Relaxed crystal structures

TiWO4 (C2/m), relaxed in PBEsol:
{"group": "C2/m", "cell": {"a": 9.377, "b": 5.764, "c": 4.719, "beta": 92.47}, "sites": [["W", "4g", 0, 0.2797, 0], ["Ti", "4i", 0.2438, 0, 0.5348], ["O", "8j", 0.1468, 0.2377, 0.3], ["O", "4i", 0.3894, 0, 0.2286], ["O", "4i", 0.0999, 0, 0.8128]]}

WMoO4 (P21), relaxed in r2SCAN:
{"group": "P2_1", "cell": {"a": 5.568, "b": 4.891, "c": 5.655, "beta": 120.74}, "sites": [["Mo", "2a", 0.2306, 0.991, 0.7657], ["W", "2a", 0.7719, 0.0062, 0.7345], ["O", "2a", 0.1099, 0.2197, 0.9857], ["O", "2a", 0.884, 0.7815, 0.5153], ["O", "2a", 0.3864, 0.6931, 0.0498], ["O", "2a", 0.6054, 0.2979, 0.4536]]}

BiTcO4 (Cmcm), relaxed in r2SCAN:
{"group": "Cmcm", "cell": {"a": 3.819, "b": 14.91, "c": 5.559}, "sites": [["Bi", "4c", 0, 0.3107, 0.25], ["Tc", "4c", 0, 0.0828, 0.25], ["O", "4a", 0, 0, 0], ["O", "4c", 0, 0.5889, 0.25], ["O", "8f", 0, 0.1871, 0.0168]]}

PtIrO4 (Fdd2), relaxed in PBEsol:
{"group": "Fdd2", "cell": {"a": 8.815, "b": 9.161, "c": 6.295}, "sites": [["Ir", "8a", 0, 0, 0], ["Pt", "8a", 0, 0, 0.5016], ["O", "16b", 0.142, 0.1627, 0.004], ["O", "16b", 0.135, 0.1744, 0.4994]]}

RhIrO4 (P21/c), relaxed in PBEsol:
{"group": "P2_1/c", "cell": {"a": 6.228, "b": 4.476, "c": 5.449, "beta": 124.89}, "sites": [["Ir", "2a", 0, 0, 0], ["Rh", "2b", 0.5, 0, 0], ["O", "4e", 0.1523, 0.3058, 0.3066], ["O", "4e", 0.6558, 0.3094, 0.3089]]}

RhIrO4 (Pmn21), relaxed in r2SCAN:
{"group": "Pmn2_1", "cell": {"a": 3.126, "b": 8.968, "c": 4.494}, "sites": [["Ir", "2a", 0, 0.1262, 0], ["Rh", "2a", 0, 0.6236, -0.0055], ["O", "2a", 0, 0.2772, 0.3027], ["O", "2a", 0, 0.9712, 0.6924], ["O", "2a", 0, 0.7806, 0.3066], ["O", "2a", 0, 0.4708, 0.6881]]}
